Relaxed structures: I41md NbP(001) on Fm-3m NdS(100)

13 cells of NbP(001) on 9 of NdS(100), with [320] along [011]; the film is strained by +1.2% and +1.2% in the plane and −1.0% along its normal. The learned potential PET-MAD placed the film on the substrate, for up to three pairs of terminations. DFT then relaxed up to 6 Å on each side of the interface, with the rest of the substrate held and the rest of the film rigid, and the same atoms of each slab alone.

The interface (65 Nb, 45 Nd, 65 P and 45 S atoms), relaxed in r2SCAN+rVV10:
220
Lattice="12.1666 0 0 0 12.1666 0 0 0 40.32" pbc="T T F"
S 2.029 2.035 6.884
S 6.084 2.035 6.884
S 10.14 2.035 6.884
S 2.029 6.091 6.884
S 6.084 6.091 6.884
S 10.14 6.091 6.884
S 2.029 10.146 6.884
S 6.084 10.146 6.884
S 10.14 10.146 6.884
Nd 0 0.007 7.142
Nd 4.055 0.007 7.142
Nd 8.111 0.007 7.142
Nd 0 4.062 7.142
Nd 4.055 4.062 7.142
Nd 8.111 4.062 7.142
Nd 0 8.118 7.142
Nd 4.055 8.118 7.142
Nd 8.111 8.118 7.142
S 0 0.006 9.971
S 4.055 0.006 9.971
S 8.111 0.006 9.971
Nd 2.029 2.033 9.953
Nd 6.085 2.033 9.953
Nd 10.14 2.033 9.953
S 0 4.062 9.971
S 4.055 4.062 9.971
S 8.111 4.062 9.971
Nd 2.029 6.089 9.953
Nd 6.085 6.089 9.953
Nd 10.14 6.089 9.953
S 0 8.117 9.971
S 4.055 8.117 9.971
S 8.111 8.117 9.971
Nd 2.029 10.144 9.953
Nd 6.085 10.144 9.953
Nd 10.14 10.144 9.953
Nd 0 0 12.91
Nd 4.056 0 12.91
Nd 8.111 0 12.91
S 2.028 2.028 12.91
S 6.083 2.028 12.91
S 10.139 2.028 12.91
Nd 0 4.056 12.91
Nd 4.056 4.056 12.91
Nd 8.111 4.056 12.91
S 2.028 6.083 12.91
S 6.083 6.083 12.91
S 10.139 6.083 12.91
Nd 0 8.111 12.91
Nd 4.056 8.111 12.91
Nd 8.111 8.111 12.91
S 2.028 10.139 12.91
S 6.083 10.139 12.91
S 10.139 10.139 12.91
S 4.052 0.006 15.724
S 8.11 4.043 15.702
S 0.006 4.06 15.703
S 4.061 8.101 15.724
Nd 2.013 2.011 15.786
Nd 6.1 2.016 15.799
Nd 10.159 2.038 15.836
S 4.056 4.053 15.8
Nd 2.013 6.091 15.799
Nd 6.1 6.094 15.784
Nd 10.122 6.069 15.833
S 8.111 8.134 15.757
S 12.144 8.11 15.76
S 0.002 12.139 15.76
S 8.134 12.164 15.76
Nd 2.036 10.124 15.864
Nd 6.077 10.149 15.865
Nd 10.139 10.137 15.871
Nd 12.154 4.046 18.503
Nd 8.109 4.071 18.502
Nd 8.015 0.012 18.638
Nd 0 0.108 18.636
S 2.095 1.992 18.598
S 6.105 2.087 18.609
S 2.012 6.015 18.607
S 6.019 6.115 18.594
Nd 8.121 7.993 18.63
Nd 0.102 8.092 18.636
Nd 4.048 8.143 18.562
Nd 4.07 12.125 18.564
Nd 4.057 4.051 18.729
S 10.137 10.138 18.679
S 10.155 1.984 18.913
S 10.128 6.119 18.919
S 1.953 10.126 18.902
S 6.166 10.141 18.904
Nb 2.229 1.367 21.08
Nb 6.817 2.195 21.081
Nb 1.326 5.895 21.081
Nb 5.914 6.724 21.076
Nb 7.785 9.723 21.143
Nb 0.359 10.533 21.148
Nb 9.734 0.338 21.18
Nb 10.574 7.75 21.186
Nb 11.462 3.076 21.279
Nb 8.853 5.011 21.274
Nb 3.09 8.862 21.286
Nb 5.052 11.394 21.282
Nb 4.073 4.043 21.503
P 12.1 0.73 21.931
P 8.208 7.358 21.932
P 0.762 8.198 21.937
P 7.381 12.058 21.934
P 4.561 1.614 21.983
P 9.115 2.643 22.029
P 1.64 3.599 22.002
P 6.506 4.491 21.999
P 11.197 5.445 22.028
P 3.583 6.474 21.98
P 5.501 9.052 22.012
P 10.156 10.128 22.013
P 2.643 11.204 22.013
Nb 3.608 0.313 23.931
Nb 8.272 1.225 23.91
Nb 0.781 2.165 23.911
Nb 5.469 3.103 23.923
Nb 10.156 4.044 23.928
Nb 2.675 4.987 23.923
Nb 7.363 5.923 23.91
Nb 12.038 6.863 23.912
Nb 4.535 7.775 23.93
Nb 9.203 8.709 23.898
Nb 1.726 9.662 23.891
Nb 6.418 10.593 23.89
Nb 11.106 11.546 23.899
P 5.947 0.758 24.846
P 10.619 1.701 24.845
P 9.691 6.388 24.844
P 2.197 7.33 24.846
P 6.88 8.258 24.849
P 11.557 9.201 24.84
P 4.072 10.127 24.844
P 8.752 11.054 24.84
P 1.263 11.997 24.849
P 3.127 2.646 24.854
P 7.813 3.576 24.852
P 0.331 4.513 24.852
P 5.017 5.443 24.853
Nb 12.027 0.769 26.743
Nb 4.54 1.705 26.743
Nb 9.219 2.641 26.743
Nb 1.732 3.577 26.743
Nb 6.411 4.512 26.743
Nb 11.091 5.448 26.743
Nb 3.604 6.384 26.743
Nb 8.283 7.32 26.743
Nb 0.796 8.256 26.743
Nb 5.476 9.192 26.743
Nb 10.155 10.128 26.743
Nb 2.668 11.064 26.743
Nb 7.347 12 26.743
P 9.689 0.301 27.665
P 2.201 1.237 27.665
P 6.881 2.172 27.665
P 11.56 3.108 27.665
P 4.073 4.044 27.665
P 8.753 4.98 27.665
P 1.266 5.916 27.665
P 5.945 6.852 27.665
P 10.624 7.788 27.665
P 3.137 8.724 27.665
P 7.817 9.66 27.665
P 0.33 10.595 27.665
P 5.009 11.531 27.665
Nb 5.948 0.767 29.546
Nb 10.627 1.703 29.546
Nb 3.14 2.639 29.546
Nb 7.82 3.575 29.546
Nb 0.333 4.511 29.546
Nb 5.012 5.447 29.546
Nb 9.692 6.383 29.546
Nb 2.204 7.319 29.546
Nb 6.884 8.255 29.546
Nb 11.563 9.19 29.546
Nb 4.076 10.126 29.546
Nb 8.756 11.062 29.546
Nb 1.269 11.998 29.546
P 3.609 0.3 30.494
P 8.288 1.236 30.494
P 0.801 2.172 30.494
P 5.48 3.108 30.494
P 10.16 4.044 30.494
P 2.673 4.98 30.494
P 7.352 5.916 30.494
P 12.032 6.852 30.494
P 4.544 7.788 30.494
P 9.224 8.723 30.494
P 1.737 9.659 30.494
P 6.416 10.595 30.494
P 11.096 11.531 30.494
Nb 9.693 0.298 32.428
Nb 2.205 1.234 32.428
Nb 6.885 2.169 32.428
Nb 11.564 3.105 32.428
Nb 4.077 4.041 32.428
Nb 8.757 4.977 32.428
Nb 1.27 5.913 32.428
Nb 5.949 6.849 32.428
Nb 10.628 7.785 32.428
Nb 3.141 8.721 32.428
Nb 7.821 9.656 32.428
Nb 0.334 10.592 32.428
Nb 5.013 11.528 32.428
P 12.031 0.765 33.284
P 4.543 1.701 33.284
P 9.223 2.637 33.284
P 1.736 3.573 33.284
P 6.415 4.508 33.284
P 11.095 5.444 33.284
P 3.608 6.38 33.284
P 8.287 7.316 33.284
P 0.8 8.252 33.284
P 5.479 9.188 33.284
P 10.159 10.124 33.284
P 2.672 11.06 33.284
P 7.351 11.995 33.284

The strained slab of I41md NbP(001) alone (65 Nb and 65 P atoms), relaxed in r2SCAN+rVV10:
130
Lattice="12.1666 0 0 0 12.1666 0 0 0 25.6" pbc="T T F"
Nb 9.69 0.298 6.708
Nb 2.203 1.234 6.707
Nb 6.881 2.17 6.708
Nb 11.562 3.106 6.708
Nb 4.074 4.042 6.707
Nb 8.752 4.978 6.708
Nb 1.267 5.913 6.709
Nb 5.947 6.849 6.707
Nb 10.625 7.786 6.707
Nb 3.138 8.722 6.709
Nb 7.819 9.657 6.708
Nb 0.33 10.593 6.707
Nb 5.009 11.529 6.708
P 12.03 0.766 7.475
P 4.542 1.702 7.476
P 9.221 2.638 7.474
P 1.735 3.574 7.475
P 6.413 4.51 7.476
P 11.093 5.446 7.474
P 3.607 6.381 7.474
P 8.286 7.317 7.476
P 0.798 8.253 7.475
P 5.478 9.189 7.474
P 10.158 10.125 7.476
P 2.67 11.061 7.475
P 7.35 11.997 7.474
Nb 3.606 0.298 9.394
Nb 8.285 1.234 9.394
Nb 0.798 2.17 9.394
Nb 5.478 3.106 9.394
Nb 10.157 4.042 9.394
Nb 2.67 4.978 9.394
Nb 7.35 5.913 9.395
Nb 12.029 6.849 9.394
Nb 4.542 7.785 9.394
Nb 9.221 8.721 9.395
Nb 1.734 9.657 9.394
Nb 6.414 10.593 9.394
Nb 11.093 11.529 9.394
P 5.946 0.766 10.326
P 10.625 1.702 10.326
P 3.138 2.638 10.326
P 7.818 3.574 10.326
P 0.33 4.51 10.326
P 5.01 5.446 10.326
P 9.689 6.381 10.326
P 2.202 7.317 10.326
P 6.881 8.253 10.326
P 11.561 9.189 10.326
P 4.074 10.125 10.326
P 8.753 11.061 10.326
P 1.266 11.997 10.326
Nb 12.029 0.766 12.223
Nb 4.542 1.702 12.223
Nb 9.221 2.638 12.223
Nb 1.734 3.574 12.223
Nb 6.413 4.51 12.223
Nb 11.093 5.446 12.223
Nb 3.606 6.381 12.223
Nb 8.285 7.317 12.223
Nb 0.798 8.253 12.223
Nb 5.478 9.189 12.223
Nb 10.157 10.125 12.223
Nb 2.67 11.061 12.223
Nb 7.349 11.997 12.223
P 9.691 0.298 13.144
P 2.203 1.234 13.144
P 6.883 2.17 13.144
P 11.562 3.106 13.144
P 4.075 4.041 13.144
P 8.755 4.977 13.144
P 1.268 5.913 13.144
P 5.947 6.849 13.144
P 10.626 7.785 13.144
P 3.139 8.721 13.144
P 7.819 9.657 13.144
P 0.332 10.593 13.144
P 5.011 11.529 13.144
Nb 5.95 0.765 15.026
Nb 10.63 1.7 15.026
Nb 3.142 2.636 15.026
Nb 7.822 3.572 15.026
Nb 0.335 4.508 15.026
Nb 5.014 5.444 15.026
Nb 9.694 6.38 15.026
Nb 2.207 7.316 15.026
Nb 6.886 8.252 15.026
Nb 11.565 9.188 15.026
Nb 4.078 10.123 15.026
Nb 8.758 11.059 15.026
Nb 1.271 11.995 15.026
P 3.611 0.298 15.973
P 8.29 1.234 15.973
P 0.803 2.169 15.973
P 5.482 3.105 15.973
P 10.162 4.041 15.973
P 2.675 4.977 15.973
P 7.354 5.913 15.973
P 12.034 6.849 15.973
P 4.546 7.785 15.973
P 9.226 8.721 15.973
P 1.739 9.656 15.973
P 6.418 10.592 15.973
P 11.098 11.528 15.973
Nb 9.694 0.295 17.908
Nb 2.207 1.231 17.908
Nb 6.887 2.167 17.908
Nb 11.566 3.102 17.908
Nb 4.079 4.038 17.908
Nb 8.759 4.974 17.908
Nb 1.272 5.91 17.908
Nb 5.951 6.846 17.908
Nb 10.63 7.782 17.908
Nb 3.143 8.718 17.908
Nb 7.823 9.654 17.908
Nb 0.336 10.59 17.908
Nb 5.015 11.525 17.908
P 12.033 0.762 18.764
P 4.545 1.698 18.764
P 9.225 2.634 18.764
P 1.738 3.57 18.764
P 6.417 4.505 18.764
P 11.097 5.441 18.764
P 3.61 6.377 18.764
P 8.289 7.313 18.764
P 0.802 8.249 18.764
P 5.481 9.185 18.764
P 10.161 10.121 18.764
P 2.674 11.057 18.764
P 7.353 11.993 18.764
